Relaxed surfaces of SnSi9 (I-4)

Miller indices refer to the conventional cell with roughly a = 8.8 Å, c = 5.5 Å. A slab's termination, or an adsorbate's site, needn't be the most stable one. Unless it was free, the lattice is the bulk crystal's, which may come from another functional.

A (110) slab (54 Si and 6 Sn atoms), relaxed in r2SCAN:
60
Lattice="5.5536 0 0 0 12.4009 0 0 0 32.8814" pbc="T T F"
Sn 0.535 11.781 7.119
Si 0.209 3.812 8.196
Si 1.157 1.672 8.402
Si 2.455 9.994 8.402
Si 3.193 7.747 8.544
Si 1.515 5.86 9.048
Si 4.191 11.558 8.991
Si 3.104 1.231 9.54
Si 5.363 7.439 9.653
Si 4.366 3.214 10.103
Si 1.254 9.252 10.315
Si 2.823 4.945 10.821
Si 5.547 11.152 10.866
Si 1.347 0.691 11.205
Si 4.062 6.802 11.506
Si 0.063 2.526 12.004
Si 2.749 8.663 12.104
Si 1.554 4.208 12.665
Si 4.252 10.423 12.689
Sn 2.77 0.035 13.294
Sn 0.078 6.18 13.419
Si 4.336 1.983 13.938
Si 1.529 8.186 14.056
Si 2.83 3.686 14.593
Si 5.551 9.892 14.604
Si 1.271 11.759 15.279
Si 4.07 5.537 15.355
Si 0.016 1.281 15.819
Si 2.794 7.463 15.899
Si 1.427 3.1 16.441
Si 4.186 9.301 16.441
Si 2.794 11.138 16.982
Si 0.016 4.92 17.062
Si 4.07 0.664 17.526
Si 1.271 6.842 17.602
Si 2.83 2.514 18.288
Si 5.551 8.709 18.277
Si 1.529 10.415 18.825
Si 4.336 4.217 18.944
Sn 0.078 0.02 19.463
Sn 2.77 6.165 19.588
Si 1.554 1.993 20.217
Si 4.252 8.178 20.193
Si 2.749 9.938 20.778
Si 0.063 3.675 20.877
Si 4.062 11.799 21.376
Si 1.347 5.509 21.676
Si 5.547 7.449 22.015
Si 2.823 1.256 22.061
Si 1.254 9.349 22.566
Si 4.366 2.987 22.779
Si 5.363 11.162 23.229
Si 3.104 4.969 23.341
Si 1.515 0.341 23.834
Si 4.191 7.043 23.89
Si 3.193 10.854 24.337
Si 1.157 4.528 24.479
Si 2.455 8.607 24.48
Si 0.209 2.388 24.685
Sn 0.535 6.821 25.762

A (110) slab (27 Si and 3 Sn atoms), relaxed in r2SCAN with the first 16 atoms held:
30
Lattice="5.5536 0 0 2.7768 6.2005 0 0 0 32.2292" pbc="T T F"
Si 1.269 0.652 11.361
Si 5.56 2.509 12.071
Si 7.061 4.221 12.688
Sn 2.777 0 13.34
Si 4.285 1.979 13.993
Si 2.783 3.691 14.61
Si 4.046 5.548 15.32
Si 5.548 1.269 15.849
Si 1.388 3.1 16.441
Si 5.548 4.931 17.032
Si 4.046 0.652 17.562
Si 2.783 2.509 18.272
Si 4.285 4.221 18.889
Sn 0 0 19.541
Si 1.508 1.979 20.193
Si 5.56 3.691 20.81
Sn 3.249 5.535 7.065
Si 0.97 1.699 8.167
Si 5.358 3.838 8.376
Si 6.899 5.53 9.029
Si 2.803 1.29 9.603
Si 4.142 3.134 10.277
Si 2.743 4.958 10.842
Si 6.862 5.532 21.509
Si 2.776 1.224 22.032
Si 4.129 3.044 22.668
Si 2.728 4.951 23.315
Si 1.555 0.438 23.892
Si 6.008 2.642 24.059
Si 6.472 4.76 24.894

A (101) slab (54 Si and 6 Sn atoms), relaxed in r2SCAN with the first 24 atoms held:
60
Lattice="6.7938 0 0 -2.2699 13.3967 0 0 0 28.3553" pbc="T T F"
Si 4.601 6.364 11.554
Si 3.466 13.062 11.554
Sn 4.524 1.918 11.832
Sn 3.389 8.616 11.832
Si 2.101 1.528 12.603
Si 0.966 8.227 12.603
Si 1.097 3.665 12.753
Si -0.038 10.364 12.753
Si 5.714 3.348 13.608
Si 4.579 10.046 13.608
Si 4.55 5.393 13.704
Si 3.415 12.091 13.704
Si 2.275 5.046 14.254
Si 1.14 11.744 14.254
Si 2.233 0.356 14.642
Si 1.098 7.054 14.642
Si 6.786 0.007 15.351
Si 5.651 6.705 15.351
Si 5.676 2.092 15.612
Si 4.542 8.79 15.612
Si 3.466 1.583 16.245
Si 2.331 8.282 16.245
Sn 2.254 3.835 16.524
Sn 1.119 10.534 16.524
Sn -1.858 12.564 7.19
Si 3.488 1.69 7.885
Si 3.935 6.703 8.022
Si 2.673 13.33 8.317
Si 2.107 8.06 8.581
Si 1.302 1.186 8.796
Si -0.402 8.08 8.791
Si -1.287 10.36 8.926
Si 0.085 3.104 9.409
Si 4.562 3.086 9.448
Si 3.272 9.851 9.56
Si 3.491 5.193 9.834
Si 2.129 11.823 9.994
Si 1.203 4.821 10.588
Si -0.107 11.456 10.675
Si 1.142 0.172 10.944
Si -0.009 6.911 10.872
Si -0.147 3.403 17.265
Si 5.84 5.584 17.409
Si -1.435 10.108 17.445
Si 4.47 12.391 17.499
Si 3.68 5.311 18.207
Si 2.528 7.296 18.346
Si 2.256 12.073 18.286
Si 3.332 0.713 18.484
Si 1.029 0.418 19.103
Si 0.425 6.471 19.15
Si 3.928 9.002 19.262
Si -0.199 2.51 19.418
Si -0.628 8.543 19.748
Si 2.978 3.812 19.797
Si 4.363 1.976 20.196
Si 2.836 10.863 20.239
Si 0.439 10.529 20.368
Si 0.873 4.397 20.531
Sn -1.543 12.163 21.207

A (100) slab (27 Si and 3 Sn atoms), relaxed in r2SCAN with the first 10 atoms held:
30
Lattice="5.5536 0 0 0 8.7688 0 0 0 26.5565" pbc="T T F"
Si 1.388 0 11.524
Sn 2.777 4.384 11.524
Si 5.548 7.056 12.401
Si 4.285 2.524 12.463
Si 2.783 0.877 13.237
Si 1.269 5.323 13.385
Si 4.046 7.83 14.048
Si 0.006 3.508 14.196
Si 1.508 1.861 14.97
Si 2.771 6.097 15.032
Sn 0.663 0.389 6.916
Si 3.279 4.758 7.865
Si 2.537 2.464 7.983
Si 1.701 6.622 8.029
Si 4.197 0.888 8.839
Si 5.453 5.252 8.845
Si 1.188 3.417 9.695
Si 2.811 7.898 9.757
Si 4.276 6.273 10.617
Si 5.507 1.669 10.659
Si 4.172 4.393 15.859
Sn 5.534 0.024 15.957
Si 2.773 2.755 16.788
Si 1.508 6.799 16.945
Si 5.292 5.324 17.699
Si 4.072 1.046 17.894
Si 1.439 3.763 18.494
Si 0.7 1.501 18.72
Si 2.302 8.408 18.674
Si 3.015 6.012 18.776

A (211) slab (36 Si and 4 Sn atoms), relaxed in r2SCAN with the first 20 atoms held:
40
Lattice="6.7938 0 0 3.3891 9.8106 0 0 0 24.7923" pbc="T T F"
Si 4.502 3.931 10.343
Sn 1.135 1.955 10.37
Si 7.955 5.902 10.352
Si 4.503 7.81 10.381
Si 7.946 9.798 10.403
Si 5.68 5.861 11.001
Si 5.506 1.982 11.234
Si 2.325 4.06 11.246
Si 9.056 7.842 11.171
Si 5.735 9.655 11.203
Si 9.026 7.858 13.547
Si 2.296 0.02 13.555
Si 5.638 1.927 13.585
Si 2.287 3.916 13.607
Sn 5.659 5.883 13.573
Si 3.41 9.789 14.205
Si 3.397 1.959 14.374
Si 6.87 3.772 14.406
Si 3.236 5.91 14.437
Si 6.849 7.988 14.449
Sn 6.957 7.771 6.601
Si 3.67 1.825 6.823
Si 1.454 1.765 7.617
Si 3.475 9.714 7.724
Si 6.984 3.665 7.835
Si 3.553 5.716 7.77
Si 4.576 0.004 8.029
Si 4.624 3.657 7.97
Si 8.039 5.738 8.001
Si 4.677 7.749 7.993
Si 3.463 2.126 16.743
Si 6.607 4.184 16.806
Si 3.412 5.864 16.819
Si 6.821 8.159 16.83
Sn 6.53 0.194 16.861
Si 1.158 2.336 16.967
Si 7.902 6.11 17.042
Si 4.524 7.884 17.102
Si 4.473 4.005 17.821
Si 4.201 0.247 18.033

A (130) slab (72 Si and 8 Sn atoms), relaxed in r2SCAN:
80
Lattice="5.5536 0 0 0 27.7293 0 0 0 25.3717" pbc="T T F"
Si 4.55 27.018 7.272
Si 4.364 5.263 7.78
Si 4.953 15.775 7.844
Si 0.778 17.639 7.798
Si 0.528 0.97 7.864
Sn 0.384 7.645 7.934
Sn 3.302 21.702 8.064
Si 2.677 0.136 8.515
Si 5.274 3.065 8.617
Si 0.469 13.731 8.608
Si 2.853 16.744 8.584
Si 5.356 19.639 8.648
Si 2.309 5.808 8.695
Si 5.28 25.514 8.901
Si 2.266 11.909 9.049
Si 1.435 9.832 9.776
Si 4.413 12.451 9.762
Si 3.93 1.575 9.881
Si 4.18 6.86 9.888
Si 1.392 15.438 9.919
Si 1.458 20.809 9.88
Si 4.244 23.583 9.851
Si 1.674 26.229 9.885
Si 1.274 4.182 10.023
Si 4.173 18.127 10.018
Si 2.806 8.412 11.148
Si 0.084 22.256 11.231
Sn 5.455 27.667 11.248
Si 0.016 10.99 11.263
Si 0.032 16.734 11.332
Si 2.766 19.492 11.313
Si 2.687 2.877 11.368
Si 5.477 5.575 11.358
Sn 2.818 13.806 11.362
Si 2.844 24.802 11.362
Si 1.314 7.113 12.514
Si 4.136 9.711 12.636
Si 1.585 17.957 12.61
Si 4.095 20.99 12.562
Si 1.421 1.427 12.702
Si 4.198 4.119 12.67
Si 1.359 23.564 12.735
Si 1.319 12.285 12.81
Si 4.362 15.318 12.762
Si 4.091 26.162 12.857
Si 5.464 2.669 14.004
Si 0.067 8.473 14.009
Si 2.809 16.541 14.04
Sn 0.041 19.469 14.01
Si 2.7 27.7 14.013
Sn 2.678 5.608 14.124
Si 2.86 11.019 14.14
Si 5.542 13.783 14.059
Si 2.792 22.285 14.109
Si 0.029 24.863 14.223
Si 4.051 1.364 15.349
Si 1.397 15.148 15.353
Si 1.153 3.971 15.491
Si 4.451 7.047 15.487
Si 1.467 9.692 15.521
Si 4.235 12.466 15.492
Si 4.169 17.837 15.453
Si 1.403 26.416 15.484
Si 1.636 20.824 15.61
Si 4.212 23.443 15.595
Si 5.043 21.366 16.323
Si 2.503 7.761 16.471
Si 2.579 13.636 16.723
Si 5.086 27.467 16.677
Si 2.497 2.48 16.755
Si 0.076 16.531 16.788
Si 3.246 19.544 16.763
Si 5.454 5.41 16.857
Sn 0.526 11.573 17.308
Sn 3.161 25.63 17.437
Si 3.305 4.576 17.508
Si 2.176 17.5 17.528
Si 1.587 0.283 17.592
Si 3.555 15.636 17.574
Si 1.773 6.257 18.099

A (001) slab (36 Si and 4 Sn atoms), relaxed in r2SCAN with the first 15 atoms held:
40
Lattice="8.7688 0 0 0 8.7688 0 0 0 25.2677" pbc="T T F"
Si 2.672 0.877 11.311
Si 7.892 2.672 11.299
Sn 4.384 4.384 11.305
Si 0.877 6.097 11.299
Si 6.097 7.892 11.311
Si 6.908 0.938 12.574
Si 1.861 7.83 12.574
Si 0 4.384 12.694
Si 3.446 2.524 12.813
Si 5.323 6.245 12.813
Sn 0 0 14.082
Si 5.261 1.713 14.076
Si 1.713 3.508 14.088
Si 7.056 5.261 14.088
Si 3.508 7.056 14.076
Si 0.053 5.377 7.441
Si 3.566 3.494 7.935
Si 4.532 5.646 7.897
Sn 0.501 8.471 8.031
Si 5.07 1.866 8.526
Si 3.041 7.319 8.549
Si 1.333 3.643 8.576
Si 6.782 5.29 8.626
Si 6.235 3.398 9.844
Si 2.538 5.329 9.794
Si 4.35 0.023 9.891
Si 0.872 1.716 9.948
Si 7.904 7.004 9.918
Si 6.11 3.439 15.439
Si 2.692 5.245 15.438
Si 4.386 0.053 15.506
Si 1.066 1.854 15.546
Si 7.878 6.809 15.609
Si 7.732 2.059 16.487
Si 6.535 8.441 16.531
Si 1.087 6.442 16.722
Si 2.944 1.36 16.907
Sn 4.197 3.925 17.329
Si 1.206 8.607 17.488
Si 7.831 0.578 18.255

A (231) slab (45 Si and 5 Sn atoms), relaxed in r2SCAN with the first 19 atoms held:
50
Lattice="6.7938 0 0 -1.1192 14.107 0 0 0 24.9919" pbc="T T F"
Si 4.469 2.125 10.487
Si 2.292 1.251 10.746
Si 3.558 5.798 10.832
Si 2.193 9.428 11.131
Sn 1.135 5.002 11.169
Si -0.018 8.762 11.596
Si 1.143 13.193 11.726
Si 5.696 12.463 12.026
Si 1.114 2.656 12.225
Si 5.633 2.084 12.534
Si -0.055 6.678 12.715
Si 4.562 5.804 12.974
Si 5.828 10.35 13.06
Sn 3.405 9.554 13.396
Si 4.463 13.98 13.359
Si 2.252 13.315 13.823
Si 4.532 3.639 13.953
Si 2.291 2.908 14.254
Si 3.384 7.209 14.452
Si 3.182 4.723 7.361
Si 1.827 13.993 7.382
Si 1.421 3.505 8.15
Si 2.346 6.782 8.185
Si 0.115 7.049 8.273
Si 5.79 10.922 8.474
Si 1.287 1.175 8.56
Si 0.972 12.193 8.566
Sn 5.42 0.427 8.752
Si -0.259 4.863 8.894
Si 4.371 4.201 9.357
Si 5.772 8.747 9.444
Si 3.539 7.968 9.794
Si 4.579 12.249 9.952
Si 2.342 11.607 10.335
Si 1.119 6.611 14.766
Si 2.112 11.253 14.907
Si -0.01 10.331 15.226
Si 2.339 0.755 15.299
Si 1.135 4.424 15.651
Sn 5.538 14.099 15.779
Si 5.703 3.716 16.038
Si 0.249 8.229 16.249
Si 4.519 7.531 16.59
Si 3.453 10.531 16.62
Si 5.508 11.63 16.67
Si 3.53 1.891 16.952
Si 4.253 5.254 17.022
Si 5.75 1.791 17.433
Si 2.557 8.655 17.629
Sn 2.232 3.977 18.055

A (310) slab (72 Si and 8 Sn atoms), relaxed in r2SCAN:
80
Lattice="5.5536 0 0 0 27.7293 0 0 0 25.3717" pbc="T T F"
Si 3.955 19.979 7.631
Si 3.427 24.174 7.685
Si 1.541 6.082 7.83
Si 1.854 2.211 7.936
Si 4.275 16.152 7.92
Si 2.813 21.997 8.203
Si 0.77 8.205 8.425
Si 4.152 11.629 8.43
Si 0.557 4.09 8.535
Si 2.972 18.055 8.474
Sn 0.559 0.058 8.739
Sn 3.055 13.98 8.734
Si 1.661 25.379 8.914
Si 2.564 9.83 9.084
Si 5.276 24.013 9.204
Si 4.18 8.144 9.313
Si 0.832 21.947 9.317
Si 3.058 6.089 9.596
Si 5.266 19.915 9.612
Si 4.276 4.133 9.934
Si 1.156 18.073 9.914
Si 2.853 2.205 10.118
Si 5.346 16.132 10.057
Si 1.035 14.115 10.337
Si 4.124 0.224 10.514
Si 5.338 12.1 10.534
Si 2.728 26.07 10.937
Si 1.431 10.423 11.045
Si 4.165 24.259 11.242
Sn 2.542 22.235 11.339
Sn 0.135 8.275 11.445
Si 1.742 6.248 11.584
Si 4.023 20.136 11.597
Si 0.195 4.455 11.781
Si 2.561 18.303 11.833
Si 1.341 2.421 11.943
Si 3.871 16.328 11.896
Si 2.63 14.328 12.149
Si 0 0.495 12.4
Si 4.108 12.475 12.537
Si 1.331 26.346 12.835
Si 2.776 10.597 12.972
Si 5.407 24.493 13.223
Si 4.118 8.671 13.429
Si 5.338 20.518 13.539
Si 1.094 22.493 13.476
Si 2.971 6.636 13.591
Si 4.519 4.844 13.788
Si 1.246 18.685 13.775
Sn 2.912 2.817 13.926
Sn 5.319 16.586 14.033
Si 1.388 14.562 14.129
Si 4.208 0.669 14.327
Si 5.505 12.751 14.434
Si 2.561 26.721 14.838
Si 1.347 10.868 14.858
Si 3.812 24.706 15.035
Si 0.077 8.887 15.254
Si 2.569 22.689 15.315
Si 1.499 6.959 15.438
Si 3.932 20.748 15.457
Si 0.281 5.003 15.775
Si 2.49 18.906 15.76
Si 1.404 2.948 16.059
Si 3.609 16.874 16.054
Si 2.5 14.808 16.168
Si 5.341 1.262 16.287
Si 4.438 13.442 16.457
Sn 3.336 11.034 16.633
Sn 0.278 24.842 16.638
Si 3.334 7.002 16.837
Si 3.546 2.886 16.947
Si 0.195 20.766 16.898
Si 1.375 27.192 16.941
Si 0.036 16.824 17.169
Si 4.631 8.881 17.436
Si 4.318 5.01 17.542
Si 1.498 22.669 17.451
Si 0.65 14.647 17.687
Si 1.178 18.842 17.741

A (301) slab (72 Si and 8 Sn atoms), relaxed in r2SCAN with the first 30 atoms held:
80
Lattice="10.3846 0 0 2.9802 15.8978 0 0 0 24.6262" pbc="T T F"
Si 7.42 3.456 10.593
Si 3.718 11.405 10.593
Si 6.654 1.21 10.719
Si 2.952 9.159 10.719
Si 0.82 2.435 11.111
Si 7.503 10.384 11.111
Sn 0 0 11.239
Sn 6.682 7.949 11.239
Si 4.427 1.027 11.477
Si 11.11 8.976 11.477
Si 10.403 6.735 11.754
Si 6.701 14.684 11.754
Si 4.291 7.87 12.184
Si 10.973 15.819 12.184
Si 3.702 5.594 12.313
Si 10.384 13.543 12.313
Si 7.445 4.435 12.758
Si 8.281 6.641 12.772
Si 3.743 12.384 12.758
Si 4.579 14.59 12.772
Si 1.49 5.531 13.179
Si 8.173 13.48 13.179
Si 0.725 3.285 13.306
Si 7.407 11.234 13.306
Si 5.275 4.51 13.698
Si 11.958 12.458 13.698
Sn 4.455 2.075 13.826
Sn 11.137 10.024 13.826
Si 8.882 3.102 14.064
Si 5.18 11.051 14.064
Si 11.805 10.299 7.493
Si 6.845 10.388 7.661
Si 2.239 1.492 8.07
Si 10.335 2.066 8.088
Sn 2.26 5.913 8.061
Si 5.305 8.75 8.145
Si 9.26 9.549 8.073
Si 8.874 0.378 8.29
Si 6.574 0.744 8.325
Si 2.9 8.545 8.448
Si 6.58 6.872 8.704
Si 8.835 7.386 8.749
Si 2.759 14.431 8.708
Si 4.895 15.25 8.777
Si 12.487 12.168 9.048
Sn 8.945 14.25 8.989
Si 10.4 5.854 9.547
Si 5.865 4.864 9.591
Si 6.489 13.753 9.588
Si 9.665 3.612 9.719
Si 5.975 11.447 9.653
Si 3.608 4.689 10.081
Si 2.965 2.38 10.152
Si 10.46 12.502 10.183
Si 9.639 10.313 10.256
Si 8.239 0.856 14.323
Si 4.411 8.724 14.396
Si 8.647 9.855 14.815
Si 2.053 2.146 14.858
Si 8.045 7.511 14.946
Si 4.351 15.752 14.893
Si 5.751 6.876 15.267
Si 6.165 1.031 15.433
Si 1.477 6.445 15.409
Si 2.254 8.692 15.428
Si 8.233 14.615 15.36
Si 5.93 14.255 15.674
Si 9.592 6.013 15.878
Si 11.853 13.614 15.853
Si 12.634 15.811 15.945
Si 5.126 4.731 16.104
Si 2.679 4.602 16.288
Si 9.883 11.01 16.383
Sn 5.437 11.849 16.614
Si 2.818 11.895 16.591
Si 9.686 13.251 16.634
Sn 9.11 3.591 16.674
Si 1.411 2.834 17.091
Si 6.411 2.843 17.174
Si 11.928 10.11 17.21

A (321) slab (45 Si and 5 Sn atoms), relaxed in r2SCAN with the first 18 atoms held:
50
Lattice="6.7938 0 0 1.1192 14.107 0 0 0 25.7935" pbc="T T F"
Si 2.262 0.914 11.039
Si 5.621 11.023 11.121
Si 6.799 13.053 11.323
Sn 2.254 9.105 11.596
Si 3.444 11.355 11.97
Si 5.676 7.197 12.075
Si 6.625 9.328 12.431
Si 2.233 5.255 12.505
Si 5.685 3.391 12.909
Si 3.466 7.239 12.886
Si 2.232 1.469 13.349
Si 6.786 5.466 13.266
Si 3.41 3.498 13.551
Sn 6.778 13.658 13.823
Si 6.849 1.8 14.198
Si 3.407 11.75 14.303
Si 6.757 9.808 14.733
Si 4.355 13.881 14.658
Sn 0.601 0.884 7.462
Si 4.804 12.263 8.101
Si 4.791 8.272 8.15
Si 2.473 12.505 8.423
Si 6.215 14.04 8.384
Si 1.345 10.432 8.617
Si 5.787 10.3 8.841
Sn 4.621 4.468 8.923
Si 2.577 8.492 8.934
Si 1.213 6.649 9.467
Si 5.691 6.779 9.726
Si 1.086 2.513 9.773
Si 2.259 4.648 10.121
Si 4.52 0.824 10.415
Si 5.729 2.815 10.646
Si 2.291 12.964 10.736
Si 3.354 7.979 15.116
Si 1.171 11.805 15.098
Si 4.546 9.97 15.408
Si 6.888 6.021 15.72
Si 4.585 6.227 15.994
Si 1.198 8.269 16.032
Sn 3.16 4.075 16.157
Si 6.747 2.109 16.56
Si 4.44 1.995 16.932
Si 4.381 14.082 17.074
Si 0.923 0.023 17.23
Si 0.824 4.307 17.286
Si 3.909 10.801 17.446
Si 7.614 12.095 17.439
Si 1.824 9.938 17.932
Si 5.377 12.391 18.371

A (121) slab (72 Si and 8 Sn atoms), relaxed in r2SCAN with the first 28 atoms held:
80
Lattice="10.3795 0 0 4.4366 12.843 0 0 0 27.0935" pbc="T T F"
Si 11.855 4.285 11.476
Si 14.073 10.706 11.476
Si 9.631 0.236 11.603
Si 11.849 6.658 11.603
Si 7.422 0.86 12.13
Si 9.64 7.281 12.13
Sn 7.408 3.428 12.277
Sn 9.626 9.849 12.277
Si 5.029 4.272 12.773
Si 7.248 10.693 12.773
Si 2.96 0.206 12.944
Si 5.179 6.627 12.944
Si 0.765 1.017 13.245
Si 2.984 7.439 13.245
Si 11.154 3.353 13.547
Si 13.372 9.775 13.547
Si 6.64 0.067 14.218
Si 9.008 4.135 14.164
Si 8.858 6.489 14.218
Si 11.226 10.556 14.164
Si 4.447 0.857 14.68
Si 6.665 7.278 14.68
Si 4.441 3.23 14.806
Si 6.66 9.651 14.806
Si 2.232 3.853 15.333
Si 4.451 10.275 15.333
Sn 0 0 15.48
Sn 2.218 6.421 15.48
Si 2.899 3.072 7.45
Si 11.283 6.857 7.489
Si 3.835 10.843 7.913
Si 6.635 0.979 8.068
Si 11.682 4.593 8.184
Si 8.846 0.066 8.418
Sn 4.466 6.905 8.614
Si 9.446 7.709 8.725
Si 8.657 9.932 8.798
Sn 2.371 0.772 8.887
Si 6.558 3.162 8.881
Si 4.404 4.189 8.922
Si 6.35 10.962 8.874
Si 12.319 7.675 9.501
Si 10.348 1.309 9.632
Si 12.685 10.051 9.633
Si 10.3 3.633 9.768
Si 8.14 4.443 10.001
Si 10.429 10.94 9.976
Si 5.974 0.427 10.323
Si 8.089 6.754 10.402
Si 5.878 7.545 10.83
Si 3.824 1.152 10.98
Si 5.89 9.94 11.01
Si 3.669 3.497 11.053
Si 7.977 0.778 15.964
Si 8.123 3.106 16.086
Si 10.081 7.236 16.194
Si 10.409 9.632 16.154
Si 8.229 10.463 16.428
Si 5.962 3.951 16.502
Si 5.981 6.292 16.688
Si 8.323 12.791 16.788
Si 1.738 0.708 17.301
Si 1.468 3.026 17.413
Si 3.963 7.281 17.363
Si 3.802 9.628 17.537
Si 7.846 7.069 17.817
Si 11.894 10.38 17.904
Si 9.546 3.194 17.961
Si 11.814 12.793 18.079
Sn 4.745 2.692 18.421
Si 9.429 5.547 18.388
Si 2.686 5.961 18.69
Si 5.126 0.189 18.829
Sn 7.822 9.492 18.812
Si 4.761 12.538 18.799
Si 11.054 7.097 18.879
Si 9.014 1.163 19.413
Si 2.596 3.775 19.387
Si 10.494 9.226 19.469
Si 5.09 10.289 19.474

A (112) slab (90 Si and 10 Sn atoms), relaxed in r2SCAN with the first 40 atoms held:
100
Lattice="12.4009 0 0 0 13.5877 0 0 0 26.9513" pbc="T T F"
Si 3.1 2.262 11.099
Sn 6.2 5.659 11.099
Si 3.1 9.056 11.099
Sn 6.2 12.453 11.099
Si 11.749 1.19 11.448
Si 11.749 7.984 11.448
Si 2.509 4.503 11.623
Si 2.509 11.297 11.623
Si 11.132 3.367 12.119
Si 11.132 10.16 12.119
Si 8.18 0.077 12.209
Si 8.18 6.87 12.209
Si 7.47 2.287 12.602
Si 7.47 9.081 12.602
Si 4.221 5.68 12.742
Si 4.221 12.474 12.742
Si 3.691 1.161 13.12
Si 0.652 4.371 13.066
Si 3.691 7.955 13.12
Si 0.652 11.165 13.066
Sn 0 0 13.633
Si 9.301 3.397 13.633
Sn 0 6.794 13.633
Si 9.301 10.191 13.633
Si 5.548 2.325 13.982
Si 5.548 9.119 13.982
Si 8.709 5.638 14.157
Si 8.709 12.432 14.157
Si 1.979 1.211 14.743
Si 4.931 4.502 14.653
Si 1.979 8.005 14.743
Si 4.931 11.295 14.653
Si 1.269 3.422 15.137
Si 1.269 10.216 15.137
Si 10.422 0.021 15.276
Si 10.422 6.815 15.276
Si 6.853 5.506 15.6
Si 6.853 12.3 15.6
Si 9.892 2.296 15.654
Si 9.892 9.09 15.654
Si 7.85 4.565 7.289
Si 1.429 9.02 7.836
Si 3.477 12.507 7.844
Si 1.468 2.232 7.859
Si 3.56 5.681 7.905
Si 3.479 3.434 8.335
Si 7.682 6.633 8.309
Si 3.406 10.27 8.303
Si 9.391 8.2 8.357
Si 7.684 12.834 8.437
Si 9.287 0.902 8.536
Si 5.437 13.411 8.774
Sn 0.163 4.165 8.893
Si 5.42 6.773 8.876
Sn 0.132 10.963 8.869
Si 8.631 3.198 9.038
Si 8.498 10.471 9.06
Si 4.977 2.072 9.522
Si 4.92 8.982 9.547
Si 1.981 5.802 9.658
Si 1.964 12.581 9.655
Si 1.278 1.23 10.047
Si 1.273 8.032 10.038
Si 10.323 4.526 10.137
Si 10.355 11.337 10.218
Si 6.802 3.209 10.521
Si 9.827 6.903 10.463
Si 9.926 0.029 10.597
Si 6.784 10.032 10.569
Si 3.109 4.565 16.119
Sn 6.208 7.914 16.111
Sn 6.146 1.132 16.16
Si 3.088 11.34 16.167
Si 11.749 3.453 16.565
Si 2.489 0.025 16.742
Si 2.537 6.775 16.673
Si 11.859 10.134 16.692
Si 11.207 5.701 17.205
Si 8.163 9.088 17.249
Si 11.152 12.399 17.228
Si 8.164 2.3 17.265
Si 7.428 4.443 17.667
Si 7.313 11.192 17.673
Si 0.423 0.361 17.828
Si 4.195 8.033 17.797
Si 4.12 1.328 17.899
Si 3.754 3.685 18.248
Si 9.107 5.925 18.246
Si 3.415 10.217 18.214
Si 0.796 6.532 18.257
Si 9.041 12.614 18.284
Si 1.549 4.303 18.777
Si 5.819 6.807 18.909
Si 5.679 13.535 18.935
Si 7.915 0.81 19.06
Sn 11.98 2.527 19.083
Si 8.026 7.701 19.148
Sn 0.717 9.306 19.071
Si 5.419 11.288 19.117
Si 5.711 4.557 19.276

A (210) slab (54 Si and 6 Sn atoms), relaxed in r2SCAN:
60
Lattice="5.5536 0 0 0 19.6076 0 0 0 24.3303" pbc="T T F"
Si 4.066 19.577 6.739
Si 4.465 3.718 7.053
Si 4.441 8.033 7.065
Si 4.16 15.685 7.181
Si 4.081 11.793 7.27
Si 3.148 1.885 7.707
Sn 3.134 5.867 7.677
Si 3.089 17.685 7.707
Si 3.106 9.786 7.855
Si 3.033 13.774 7.942
Sn 5.368 0.034 9.074
Si 5.487 11.662 9.149
Si 1.074 13.707 9.089
Si 1.404 2.084 9.246
Si 5.467 3.919 9.216
Si 5.428 7.853 9.244
Si 5.453 15.73 9.151
Si 1.365 17.559 9.232
Si 1.292 9.752 9.286
Si 1.177 5.89 9.353
Si 3.985 7.808 11.12
Si 4.223 11.616 11.14
Sn 2.747 13.727 11.118
Si 4.191 15.859 11.149
Si 3.95 0.018 11.246
Si 4.082 3.903 11.158
Si 2.689 5.826 11.191
Si 2.723 9.796 11.201
Si 2.661 17.666 11.226
Si 2.663 1.989 11.253
Si 1.174 1.943 13.084
Si 5.438 3.902 13.105
Si 5.5 11.772 13.129
Si 5.465 15.742 13.139
Si 5.44 19.579 13.077
Si 1.414 5.71 13.182
Sn 5.524 7.841 13.213
Si 1.446 9.952 13.19
Si 1.208 13.76 13.21
Si 1.305 17.666 13.172
Si 4.069 11.816 15.044
Si 3.953 15.678 14.977
Si 4.142 4.009 15.098
Si 2.651 13.715 15.086
Si 2.69 17.65 15.114
Si 4.181 19.485 15.084
Si 2.676 5.838 15.179
Si 3.851 7.861 15.241
Si 2.71 9.906 15.181
Sn 2.591 1.927 15.256
Si 0.256 7.794 16.388
Si 0.329 11.782 16.475
Si 0.371 0.075 16.623
Si 0.313 3.883 16.623
Sn 0.357 15.702 16.653
Si 1.383 5.883 17.15
Si 1.304 9.776 17.061
Si 1.665 13.535 17.265
Si 1.688 17.85 17.277
Si 1.289 1.991 17.591

A (132) slab (54 Si and 6 Sn atoms), relaxed in r2SCAN with the first 20 atoms held:
60
Lattice="6.7938 0 0 -2.2541 16.0169 0 0 0 24.3827" pbc="T T F"
Si 1.058 4.038 11.064
Si 5.641 3.239 11.209
Si 1.109 6.391 11.237
Si 3.384 7.04 11.195
Sn 3.405 9.612 11.214
Si -0.966 10.476 11.24
Si -1.098 12.827 11.182
Si 1.143 13.617 11.214
Si 1.173 15.993 11.227
Si 5.604 0.878 11.356
Si 4.463 13.65 13.026
Si 4.561 6.423 13.144
Si 2.249 0.636 13.157
Sn 2.27 3.208 13.176
Si 4.693 4.072 13.202
Si 0.008 7.212 13.176
Si 0.038 9.588 13.19
Si 2.252 12.851 13.171
Si 4.514 16.003 13.199
Si 2.215 10.49 13.318
Si 5.713 0.786 6.723
Si -1.173 13.033 6.926
Si 1.26 3.643 7.054
Si 3.831 7.197 7.073
Sn 1.504 6.155 7.651
Si 1.523 16 7.748
Si 5.955 2.859 7.773
Si 3.646 9.434 7.779
Si -1.369 10.894 7.845
Si 0.871 13.794 7.793
Sn 6.671 0.029 9.121
Si 2.114 10.457 9.111
Si 4.633 13.331 9.118
Si 2.271 3.267 9.187
Si 4.531 6.379 9.226
Si 2.356 0.907 9.315
Si 4.523 3.995 9.252
Si -0.028 9.627 9.286
Si 2.314 12.768 9.284
Si -0.082 7.265 9.356
Si 3.314 7.241 15
Si 3.415 0.025 15.127
Si 5.618 0.844 15.097
Si -1.169 10.267 15.121
Si 1.278 13.716 15.136
Si 5.65 3.216 15.198
Si 1.085 6.489 15.171
Si 3.377 9.578 15.169
Sn -1.181 12.86 15.234
Si 1.006 4.135 15.274
Si 2.542 2.97 16.496
Si 0.42 9.379 16.548
Si 2.717 12.67 16.603
Si -2.029 15.748 16.567
Sn 4.895 6.175 16.728
Si 2.266 0.738 17.047
Si 2.418 10.406 17.169
Si 4.619 3.656 17.302
Si 0.423 7.195 17.368
Si 4.592 13.649 17.576
